Relaxed structures from a DFT study of the asymmetric 27.8° grain boundary (2 -8 7)/(-10 4 1) (Σ13) in fluorite NiSi2

They can include metastable forms and reference structures, such as a clean host or a free molecule. Learned potentials proposed many of the starting structures, and made any amorphous part.

A form of the boundary (131 Ni and 262 Si atoms), relaxed in r2SCAN:
393
Lattice="10.0765 0 -0.0027 -4.3185 15.5705 0.0005 -1.6569 6.5464 33.3156" pbc="T T T"
Ni -2.159 7.785 0
Si 0.012 2.324 0.133
Si -2.166 10.113 0.063
Ni 0.006 4.65 0.307
Si -0.005 6.977 0.388
Si -2.158 14.771 0.377
Ni 2.172 1.528 0.527
Si 2.173 3.856 0.645
Si -0.007 11.636 0.576
Ni 0.006 13.969 0.731
Si 4.33 0.732 0.888
Si 2.151 8.516 0.884
Ni 2.137 10.841 0.976
Si 4.321 5.403 1.14
Si 2.165 13.172 1.102
Ni 4.318 7.734 1.211
Si 4.307 10.056 1.306
Si 6.479 2.276 1.387
Ni 6.465 4.597 1.566
Si 6.467 6.929 1.631
Si 4.313 14.721 1.595
Ni 8.643 1.477 1.734
Si 6.477 11.607 1.794
Si 8.631 3.801 1.915
Ni -3.613 13.932 1.997
Si 0.725 0.684 2.148
Si -1.443 8.439 2.121
Ni -1.465 10.768 2.166
Si -1.457 13.093 2.322
Si 0.728 5.333 2.408
Ni 0.713 7.649 2.48
Si 2.899 2.209 2.642
Si 0.69 9.954 2.599
Ni 2.892 4.525 2.736
Si 2.864 6.853 2.846
Si 0.734 14.644 2.841
Ni 5.061 1.412 2.999
Si 2.848 11.522 3.076
Si 5.024 3.755 3.219
Ni 2.902 13.848 3.221
Si 5.052 8.422 3.304
Ni 5.03 10.763 3.363
Si 2.9 16.176 3.357
Si 5.065 13.084 3.642
Si 7.184 5.259 3.705
Ni 7.182 7.584 3.744
Si 7.163 9.913 3.783
Si 9.386 2.154 3.867
Ni -0.724 4.479 4.001
Si -0.705 6.821 4.13
Si -2.876 14.611 4.129
Ni 1.456 1.368 4.266
Si -0.746 11.417 4.313
Si 1.455 3.708 4.374
Ni -0.739 13.751 4.383
Si -0.704 16.086 4.576
Si 1.44 8.272 4.702
Ni 1.38 10.639 4.655
Ni 3.655 7.542 4.833
Si 1.418 12.943 4.784
Si 3.58 5.243 4.923
Si 3.521 9.83 4.929
Si 5.806 2.093 5.124
Si 3.679 14.53 5.333
Ni 7.967 1.281 5.418
Ni 5.753 4.398 5.364
Si 5.727 6.713 5.414
Si 5.793 11.478 5.46
Si 7.918 3.59 5.638
Ni 5.838 13.795 5.824
Si -2.244 8.229 5.901
Ni -2.219 10.556 5.85
Si -4.273 16.084 5.964
Si 0.004 5.194 6.097
Si -2.114 12.93 6.098
Ni -0.116 7.533 6.219
Si 2.207 2.02 6.388
Ni 2.143 4.332 6.452
Si -0.012 9.864 6.484
Si 0.061 14.44 6.471
Ni 0.031 16.788 6.611
Ni 4.314 10.592 6.838
Si 2.133 11.368 6.778
Ni 2.175 13.663 6.761
Si 4.34 8.287 6.891
Si 4.245 3.546 6.981
Si 2.214 15.924 6.992
Si 4.281 12.861 7.303
Si 6.365 9.664 7.431
Si 8.651 1.802 7.643
Si -1.606 6.427 7.62
Ni 6.392 7.291 7.584
Ni 8.603 4.136 7.696
Si 6.436 4.855 7.715
Si 0.636 3.417 7.905
Si -1.761 11.316 7.969
Ni -1.137 13.465 8.101
Ni -3.47 16.712 8.068
Si -3.391 14.267 8.206
Si -1.379 15.754 8.177
Si 2.089 5.67 8.272
Ni 0.478 11.196 8.487
Si 2.9 7.848 8.599
Si 0.12 7.047 8.916
Si 0.807 16.654 8.863
Si 4.605 10.833 8.994
Ni 3.087 16.044 9.12
Si 1.119 9.254 9.301
Si 4.673 3.317 9.399
Ni 6.818 10.438 9.495
Si 3.851 13.792 9.549
Si 2.411 11.538 9.638
Ni 0.376 4.829 9.673
Si 5.891 6.263 9.726
Si 7.405 8.244 9.869
Si 5.274 16.097 9.869
Ni -0.354 14.998 10.011
Si 1.127 2.591 10.147
Ni 6.698 4.119 10.19
Si -1.09 10.54 10.232
Ni 3.228 9.397 10.337
Si 0.197 12.835 10.263
Si 2.538 4.982 10.504
Ni 5.962 14.017 10.543
Si 3.948 7.216 10.739
Si 1.758 15.121 10.738
Ni -0.438 8.374 10.798
Si 3.122 17.49 10.865
Si 8.876 4.085 11.088
Si 5.401 9.586 11.078
Ni 3.179 2.945 11.174
Si 6.729 11.929 11.18
Ni 2.415 12.993 11.361
Si -1.929 14.146 11.376
Si 0.289 6.245 11.456
Ni 6.07 7.498 11.739
Si -0.463 16.389 11.73
Si 1.683 8.566 11.794
Ni -4.77 17.528 11.776
Si 5.366 3.117 11.88
Si 6.781 5.336 12.132
Si 3.147 10.885 12.055
Ni -1.138 11.978 12.051
Si 4.6 13.144 12.148
Ni 2.451 6.442 12.349
Si -4.059 15.388 12.373
Si -1.85 7.582 12.451
Ni 1.746 16.576 12.599
Si -0.458 9.838 12.669
Si -2.619 17.635 12.683
Ni 5.316 11.046 12.884
Si 0.973 12.155 12.939
Si 3.158 4.32 12.98
Ni -1.158 5.452 13.076
Si 4.6 6.6 13.233
Si 2.438 14.427 13.159
Ni -1.932 15.519 13.361
Si 3.897 16.673 13.387
Si 6.033 8.918 13.502
Si -0.443 3.337 13.628
Ni 1.669 10.01 13.611
Si -2.593 11.158 13.657
Ni 5.334 4.473 13.804
Si 0.989 5.579 13.93
Si -1.173 13.406 13.881
Ni 4.588 14.543 14.056
Si 2.424 7.874 14.189
Si 0.252 15.703 14.151
Ni -1.878 9.028 14.329
Si 3.853 10.148 14.443
Si 1.713 17.934 14.443
Ni 1.693 3.469 14.588
Si 7.477 4.616 14.655
Si 5.31 12.435 14.693
Ni 0.987 13.585 14.789
Si -1.179 6.88 14.901
Si -3.348 14.673 14.94
Ni 4.564 8.026 15.077
Si 0.254 9.142 15.203
Si -1.918 16.918 15.189
Ni 3.884 18.066 15.272
Si 3.867 3.623 15.403
Si 1.676 11.44 15.416
Ni -2.599 12.545 15.542
Si 5.3 5.892 15.657
Si 3.136 13.697 15.662
Ni 0.971 7.004 15.781
Si 6.731 8.161 15.92
Si 4.576 15.948 15.907
Ni 0.241 17.08 16.059
Si -1.903 10.425 16.178
Si -4.071 18.203 16.181
Ni 3.834 11.554 16.275
Si 1.677 4.886 16.432
Si -0.453 12.693 16.388
Ni 7.454 6.038 16.505
Si 0.972 14.962 16.645
Si 3.121 7.153 16.67
Ni -3.361 16.078 16.811
Si 4.545 9.422 16.927
Si 2.415 17.229 16.884
Ni 0.258 10.562 17.041
Si 8.163 3.913 17.134
Si 5.995 11.691 17.137
Ni 3.851 5.036 17.257
Si -0.484 6.168 17.408
Si -2.639 13.955 17.395
Ni 3.121 15.112 17.535
Si 0.956 8.418 17.653
Si -1.208 16.223 17.659
Ni 6.691 9.571 17.774
Si 2.416 10.676 17.899
Si 0.226 18.493 17.912
Ni 0.209 4.05 18.043
Si 6.01 5.197 18.127
Si 3.838 12.973 18.112
Ni -0.472 14.089 18.238
Si 7.44 7.443 18.376
Si 5.271 15.236 18.414
Ni 3.105 8.531 18.526
Si -1.218 9.681 18.622
Si -3.385 17.5 18.661
Ni 2.399 18.646 18.727
Si 2.379 4.182 18.873
Si 0.239 11.967 18.872
Ni 5.97 13.088 18.987
Si 1.668 14.242 19.126
Si 3.84 6.413 19.164
Ni -0.496 7.572 19.26
Si 5.265 8.71 19.435
Si 3.103 16.536 19.386
Ni -1.242 17.643 19.511
Si 6.685 10.958 19.658
Ni 2.423 12.106 19.704
Si 4.536 18.779 19.688
Si -1.941 13.198 19.813
Si 0.195 5.443 19.928
Ni 6.025 6.596 19.954
Si -0.508 15.515 20.082
Si 1.654 7.689 20.156
Ni 5.25 16.664 20.239
Si 0.934 17.795 20.335
Si 3.119 9.961 20.376
Ni -1.223 11.07 20.431
Si 6.711 4.481 20.633
Si 4.551 12.278 20.647
Ni 2.346 5.539 20.717
Si 8.151 6.727 20.943
Si 5.942 14.533 20.865
Ni 1.641 15.674 20.967
Si -0.508 8.972 21.168
Si -2.689 16.78 21.184
Ni 5.23 10.138 21.264
Si 0.945 11.23 21.261
Si -1.274 18.999 21.435
Ni 8.862 4.588 21.539
Si 2.409 13.55 21.521
Si 4.555 5.726 21.585
Ni -1.978 14.618 21.576
Si 6.021 7.97 21.94
Si 3.803 15.871 21.859
Ni 1.677 9.122 21.955
Si -2.637 10.187 22.135
Ni 0.913 19.171 22.141
Si -1.309 12.529 22.238
Si -4.783 18.031 22.228
Si 0.97 4.626 22.45
Ni 4.531 13.741 22.517
Si 2.334 6.995 22.577
Si 0.144 14.9 22.577
Ni -1.87 8.099 22.773
Si 1.554 17.133 22.812
Ni 0.864 12.718 22.979
Si 3.895 9.281 23.052
Si 5.182 11.575 23.084
Ni -2.606 17.997 23.126
Si 2.965 19.524 23.169
Ni 4.446 7.117 23.304
Si -1.182 6.019 23.446
Si -3.313 13.871 23.447
Si -1.799 15.853 23.589
Ni 3.717 17.286 23.642
Si 1.681 10.578 23.677
Si 0.242 8.323 23.766
Ni -2.726 11.678 23.82
Si -0.581 18.798 23.917
Si 2.974 12.862 24.015
Ni 1.005 6.072 24.196
Si -0.512 11.282 24.321
Si 3.972 15.069 24.399
Si 3.285 5.462 24.453
Si 1.192 14.268 24.716
Ni 3.614 10.919 24.828
Si 2.003 16.446 25.043
Si 5.471 6.362 25.138
Si 7.484 7.848 25.109
Ni 7.562 5.403 25.247
Ni 5.23 8.651 25.215
Si 5.853 10.8 25.346
Si 3.457 18.699 25.411
Si -2.344 17.261 25.6
Ni -4.511 17.979 25.619
Ni -2.3 14.825 25.731
Si 5.698 15.689 25.695
Si -4.559 20.314 25.673
Si -2.273 12.452 25.884
Si -0.188 9.254 26.013
Si 1.878 6.192 26.324
Si -0.153 18.569 26.334
Si -0.248 13.829 26.424
Si 1.959 10.748 26.538
Ni -0.222 11.524 26.477
Ni 1.918 8.453 26.554
Ni 4.061 5.327 26.704
Si 4.032 7.675 26.845
Si 4.105 12.251 26.831
Ni 1.949 17.784 26.864
Si 1.885 20.095 26.928
Ni 4.209 14.583 27.096
Si 6.206 9.186 27.217
Si 4.088 16.922 27.218
Si 8.365 6.031 27.351
Si 6.336 13.887 27.414
Ni -1.746 8.321 27.491
Ni 6.311 11.56 27.465
Si -3.826 18.526 27.677
Si -1.701 10.638 27.855
Si -1.635 15.402 27.901
Ni -3.875 20.835 27.897
Si 0.413 7.586 27.982
Ni -1.661 17.717 27.952
Si -1.713 20.023 28.191
Si 0.571 12.285 28.387
Si 0.512 16.872 28.392
Si 2.674 9.173 28.532
Ni 0.437 14.573 28.483
Si 2.652 13.844 28.613
Si 4.796 6.029 28.739
Ni 2.712 11.477 28.661
Ni 4.831 8.364 28.933
Si 2.637 18.408 28.941
Si 4.838 10.698 29.002
Ni 2.636 20.748 29.049
Si 6.968 7.505 29.186
Si 4.797 15.295 29.185
Ni 4.816 17.637 29.314
Si -5.293 19.961 29.448
Si -3.071 12.202 29.532
Ni -3.09 14.532 29.571
Si -3.091 16.857 29.61
Si -0.973 9.031 29.673
Si 1.192 5.94 29.958
Ni -0.938 11.352 29.952
Si -0.96 13.693 30.011
Ni 1.191 8.268 30.095
Si -0.932 18.36 30.096
Si 1.245 10.594 30.24
Ni -0.969 20.703 30.316
Si 3.359 7.471 30.474
Si 1.229 15.262 30.47
Ni 1.201 17.59 30.579
Si 3.402 12.162 30.716
Si 1.193 19.906 30.673
Ni 3.38 14.467 30.836
Si 3.364 16.783 30.907
Si 5.549 9.022 30.994
Ni 5.557 11.347 31.149
Si 5.535 13.676 31.195
Si 3.367 21.432 31.168
Ni 7.705 8.184 31.318
Si -4.539 18.314 31.401
Si -2.385 10.509 31.521
Ni -4.551 20.639 31.581
Si -0.221 7.394 31.72
Si -2.375 15.187 31.685
Ni -2.372 17.518 31.749
Si -2.387 19.84 31.929
Si -0.215 12.06 32.009
Ni -0.226 14.382 32.104
Si 1.927 8.944 32.214
Si -0.229 16.712 32.176
Ni 1.955 11.274 32.339
Si 1.941 13.6 32.431
Si -0.238 21.384 32.428
Ni 4.086 8.147 32.584
Si 4.099 10.479 32.74
Si 1.919 18.26 32.67
Ni 1.921 20.588 32.788
Si 6.25 7.344 32.938
Si 4.098 15.138 32.928
Ni 4.086 17.465 33.008
Si 4.08 19.792 33.182
Si 6.258 12.003 33.253

A form of the boundary (125 Ni and 250 Si atoms), relaxed in r2SCAN:
375
Lattice="10.0765 0 -0.0109 -4.3185 15.5705 0.002 3.253 3.2159 31.8134" pbc="T T T"
Si -1.077 3.893 -0.001
Si 6.801 11.672 0.005
Si 1.08 0.77 0.24
Ni -1.055 6.217 0.168
Si -1.106 8.546 0.206
Ni 1.061 3.094 0.409
Si -1.075 13.212 0.513
Si 1.098 5.424 0.564
Ni -1.083 15.542 0.596
Si 1.047 10.096 0.711
Si 3.22 2.296 0.762
Ni 1.092 12.418 0.824
Ni 3.2 9.292 1.041
Si 1.069 14.737 1.004
Si 3.254 6.96 1.056
Si 3.241 11.617 1.207
Si 5.397 3.831 1.259
Ni 5.43 6.153 1.403
Si 5.355 8.487 1.449
Si 7.565 0.691 1.516
Ni 7.552 3.018 1.577
Si 5.413 13.158 1.717
Si 7.581 5.346 1.788
Ni 5.422 15.493 1.851
Si 9.709 2.25 2.031
Si 7.501 10.031 1.967
Ni -2.53 12.347 2.116
Si -2.505 14.67 2.239
Si -0.347 6.895 2.287
Ni -0.419 9.233 2.292
Si -0.363 11.564 2.437
Si 1.77 3.79 2.537
Si 3.987 0.64 2.733
Ni 1.813 6.111 2.705
Si 1.752 8.44 2.675
Ni 3.929 2.99 2.837
Si 3.985 5.341 3.041
Si 1.815 13.085 2.957
Ni 1.789 15.393 3.115
Si 6.098 2.143 3.182
Si 3.889 9.958 3.215
Ni 3.995 12.269 3.278
Si 6.138 6.827 3.544
Ni 6.026 9.152 3.52
Si 3.953 14.585 3.451
Si 8.276 3.692 3.718
Si 6.119 11.486 3.758
Si 0.432 0.631 3.947
Ni 8.324 6.017 3.882
Si 8.192 8.336 3.896
Ni 0.335 2.972 4.167
Si -1.742 13.013 4.241
Ni -1.733 15.344 4.296
Si 2.471 2.095 4.448
Si 0.417 5.268 4.436
Si 0.23 9.874 4.441
Ni 0.372 12.226 4.466
Ni 2.388 9.099 4.745
Si 4.633 3.704 4.902
Si 2.539 6.784 4.86
Si 2.516 11.541 4.929
Si 0.431 14.55 4.953
Ni 6.782 2.844 5.185
Ni 4.73 6.032 5.165
Si 4.603 8.431 5.341
Si 2.553 16.078 5.277
Ni 4.757 15.333 5.385
Si 6.945 5.096 5.515
Si 4.702 12.987 5.508
Si 6.725 9.824 5.658
Si 8.926 2.059 5.797
Ni 6.918 12.11 5.803
Si -3.18 14.427 5.859
Ni -1.274 8.861 5.975
Si -1.005 11.23 6.121
Si 8.997 6.54 6.152
Ni 3.16 2.747 6.428
Si 0.898 8.215 6.391
Si 1.062 3.519 6.497
Si -1.154 16.031 6.484
Ni 1.218 5.932 6.59
Si 5.293 2.245 6.763
Si 3.309 4.975 6.762
Si 2.745 9.941 6.811
Ni 3.262 12.099 7.02
Ni 1.115 15.564 7.065
Ni 4.931 9.84 7.317
Si 5.569 5.72 7.411
Si 5.21 15.134 7.54
Ni 7.89 5.115 7.697
Si 0.782 11.47 7.672
Si 1.822 13.62 7.917
Ni -2.621 14.939 8.021
Si 8.709 2.794 8.144
Si 7.839 8.765 8.087
Si 6.851 10.905 8.131
Si 3.096 15.912 8.234
Si 5.585 7.889 8.275
Ni 4.572 3.78 8.423
Si 0.035 5.026 8.401
Ni 1.239 9.289 8.367
Si -1.956 12.833 8.65
Si 1.758 7.046 8.71
Si -0.43 14.984 8.762
Ni 3.894 13.762 8.899
Si 5.256 1.654 9.102
Ni 0.764 2.916 9.105
Si 3.406 9.297 9.115
Si 4.559 11.561 9.097
Si 6.683 3.97 9.315
Ni 0.21 12.859 9.508
Si 8.08 6.263 9.646
Si 6.044 13.983 9.64
Si -0.448 8.466 9.743
Si -2.747 16.369 9.757
Si 2.985 2.988 9.902
Ni 3.925 7.239 9.869
Ni 7.37 1.795 10.007
Si 0.945 10.703 10.107
Si 4.519 5.085 10.328
Ni 6.664 11.832 10.282
Ni 0.207 6.336 10.426
Si 2.372 12.958 10.394
Si 6.13 7.446 10.632
Si 3.802 15.232 10.644
Si 9.559 1.958 10.735
Ni -0.532 16.393 10.657
Si 7.394 9.673 10.776
Ni 3.126 10.821 10.937
Si 0.908 4.196 10.983
Si -1.236 11.97 11.072
Ni 6.692 5.241 11.292
Si 2.364 6.413 11.303
Si 0.183 14.26 11.316
Ni 5.974 15.415 11.47
Si 3.805 8.685 11.617
Si 1.61 16.51 11.601
Ni -0.52 9.836 11.684
Si 7.4 3.152 11.845
Si 5.248 10.966 11.83
Ni 3.039 4.269 11.952
Si 8.865 5.436 12.033
Si 6.664 13.258 12.078
Ni 2.329 14.386 12.241
Si 0.206 7.714 12.285
Si -1.955 15.524 12.271
Si 3.777 2.18 12.53
Ni 5.952 8.836 12.503
Si 1.653 9.947 12.532
Ni 9.572 3.314 12.663
Si 5.197 4.426 12.809
Si 3.093 12.235 12.793
Ni -1.251 13.391 12.942
Si 6.657 6.693 13.086
Si 4.518 14.527 13.058
Ni 2.338 7.827 13.217
Si 8.118 8.993 13.294
Si 5.958 16.784 13.305
Ni 5.925 2.31 13.47
Si 1.624 3.436 13.543
Si -0.531 11.245 13.532
Ni 5.228 12.399 13.704
Si 3.047 5.696 13.779
Si 0.896 13.508 13.825
Ni 8.825 6.858 13.912
Si 4.493 7.967 14.063
Si 2.331 15.766 14.087
Ni -1.961 16.884 14.179
Si 8.106 2.469 14.271
Si 5.943 10.266 14.306
Ni 1.633 11.367 14.405
Si 9.54 4.728 14.506
Si 7.387 12.53 14.555
Ni 5.197 5.841 14.68
Si 0.889 6.981 14.795
Si -1.253 14.77 14.803
Ni 4.503 15.924 14.912
Si 2.329 9.24 15.05
Si 0.173 17.019 15.058
Ni 8.108 10.399 15.16
Si 5.916 3.723 15.292
Si 3.784 11.522 15.293
Ni 1.602 4.849 15.4
Si 7.363 6.009 15.526
Si 5.223 13.8 15.546
Ni 0.888 14.892 15.705
Si 8.796 8.261 15.779
Si 6.652 16.05 15.788
Ni 4.488 9.39 15.909
Si 2.324 2.731 16.03
Si 0.181 10.52 16.038
Ni 8.089 3.888 16.112
Si 3.754 4.981 16.272
Si 1.614 12.772 16.291
Ni 7.374 13.932 16.418
Si 5.193 7.259 16.525
Si 3.061 15.058 16.526
Ni 0.868 8.382 16.658
Si 8.804 1.762 16.759
Si 6.647 9.541 16.768
Ni 4.474 2.857 16.906
Si 10.23 4.011 17.014
Si 8.087 11.8 17.023
Ni 3.78 12.94 17.138
Si 1.589 6.251 17.262
Si -0.563 14.053 17.311
Ni 7.344 7.414 17.413
Si 3.033 8.515 17.511
Si 0.87 16.312 17.547
Ni 10.937 1.897 17.639
Si 6.646 3.014 17.73
Si 4.484 10.814 17.754
Ni 0.151 11.923 17.905
Si 8.081 5.273 17.993
Si 5.929 13.085 18.038
Ni 3.748 6.382 18.114
Si 9.507 7.536 18.286
Si 7.353 15.345 18.275
Ni 3.052 16.471 18.347
Si 3.019 1.997 18.513
Si 0.858 9.787 18.524
Ni 6.639 10.954 18.6
Si 2.319 12.088 18.731
Si 4.458 4.254 18.759
Ni 10.227 5.39 18.875
Si 5.884 6.546 19.024
Si 3.779 14.355 19.008
Ni -0.596 15.467 19.155
Si 7.324 8.834 19.285
Ni 3.025 9.945 19.314
Si 5.199 16.6 19.288
Si 10.931 3.257 19.546
Si 8.771 11.067 19.532
Ni 6.648 4.395 19.576
Si 2.313 5.523 19.739
Si 0.112 13.345 19.784
Ni 5.937 14.512 19.865
Si 3.728 7.815 19.987
Si 1.576 15.629 19.973
Ni 9.497 8.945 20.133
Si 7.367 2.27 20.217
Si 5.172 10.095 20.201
Ni 3.003 3.366 20.348
Si 8.793 4.521 20.501
Si 6.613 12.368 20.515
Ni 2.284 13.54 20.525
Si 10.212 6.811 20.746
Si 8.069 14.585 20.835
Ni 5.851 7.96 20.88
Si 1.582 9.108 21.041
Si -0.582 16.823 21.083
Ni 9.508 2.388 21.16
Si 5.175 3.549 21.173
Si 2.847 11.335 21.186
Si 6.604 5.823 21.423
Ni 8.769 12.445 21.391
Ni 2.313 6.949 21.535
Si 4.458 13.696 21.489
Si 8.031 8.078 21.711
Ni 1.606 16.986 21.81
Ni 5.052 11.542 21.949
Si 5.991 15.793 21.916
Si 11.723 2.412 22.06
Si 9.424 10.315 22.074
Si 2.932 4.798 22.177
Si 0.897 12.518 22.171
Ni 8.767 5.922 22.309
Si 2.294 14.811 22.502
Si 4.418 7.22 22.72
Si 5.57 9.484 22.702
Ni 8.213 15.865 22.713
Si 3.72 17.127 22.715
Ni 5.082 5.019 22.918
Si 9.407 3.797 23.056
Si 7.218 11.735 23.108
Si 10.932 5.948 23.168
Si 8.942 13.755 23.417
Ni 4.404 15.001 23.394
Ni 7.738 9.492 23.45
Si 3.392 10.892 23.543
Si 5.881 2.869 23.584
Si 2.125 7.876 23.686
Si 1.137 10.016 23.73
Si 0.268 15.987 23.673
Ni 11.598 3.842 23.797
Si 7.154 5.161 23.901
Si 8.194 7.311 24.145
Ni 1.086 13.666 24.12
Si 3.766 3.647 24.278
Si 3.407 13.061 24.406
Ni 4.045 8.941 24.501
Ni 7.861 3.217 24.753
Ni 5.714 6.682 24.797
Si 6.231 8.84 25.006
Si 5.667 13.806 25.055
Si 3.684 16.536 25.054
Ni 7.759 12.849 25.228
Si 10.13 2.75 25.334
Si 7.914 15.261 25.321
Si 8.079 10.566 25.426
Ni 5.817 16.034 25.389
Si 9.982 7.551 25.697
Si -0.021 12.241 25.665
Ni 10.25 9.92 25.842
Si 12.157 4.354 25.958
Ni 2.058 6.67 26.014
Si 0.05 16.721 26.02
Si 2.252 8.957 26.159
Si 4.275 5.794 26.31
Si 2.032 13.684 26.302
Ni 4.219 3.448 26.433
Si 6.424 2.703 26.541
Si 4.373 10.35 26.477
Ni 2.194 15.937 26.633
Ni 4.246 12.749 26.653
Si 8.545 4.231 26.865
Si 6.461 7.24 26.889
Si 4.344 15.077 26.915
Si 6.437 11.997 26.957
Ni 6.588 9.682 27.073
Ni 8.605 6.555 27.351
Si 8.747 8.907 27.376
Si 8.56 13.513 27.382
Si 6.506 16.685 27.37
Ni 10.71 3.437 27.522
Si 10.718 5.767 27.576
Ni 8.641 15.809 27.65
Si 0.784 10.444 27.921
Ni 0.653 12.764 27.936
Si 8.545 18.15 27.87
Si 2.858 7.295 28.059
Si 0.7 15.089 28.099
Ni 2.951 9.629 28.298
Si 2.838 11.953 28.273
Si 5.024 4.196 28.367
Ni 4.981 6.512 28.539
Si 5.088 8.823 28.602
Si 2.878 16.638 28.636
Ni 7.188 3.388 28.702
Si 4.991 13.44 28.777
Si 7.162 5.696 28.861
Ni 5.047 15.791 28.981
Si 7.225 10.341 29.143
Ni 7.163 12.669 29.112
Si 4.99 18.141 29.084
Si 7.206 14.99 29.28
Si 9.339 7.217 29.38
Ni 9.395 9.548 29.525
Si 9.323 11.886 29.531
Si 11.482 4.111 29.578
Ni 11.506 6.434 29.702
Si 9.345 16.531 29.776
Si 1.475 8.75 29.85
Ni 3.555 3.288 29.966
Si 1.395 13.435 30.029
Si 3.563 5.623 30.1
Ni 1.425 15.763 30.241
Si 1.411 18.089 30.301
Si 3.621 10.294 30.369
Ni 3.547 12.628 30.415
Si 5.736 7.163 30.611
Si 3.579 14.95 30.558
Si 7.908 4.044 30.813
Ni 5.777 9.489 30.776
Si 5.723 11.821 30.761
Ni 7.884 6.363 30.993
Si 7.93 8.685 31.106
Si 5.757 16.485 31.055
Ni 10.06 3.239 31.222
Si 10.051 5.569 31.305
Si 7.878 13.357 31.253
Ni 7.915 15.687 31.408
Si 10.083 10.235 31.612
Ni 10.031 12.564 31.649
Si 7.897 18.011 31.578
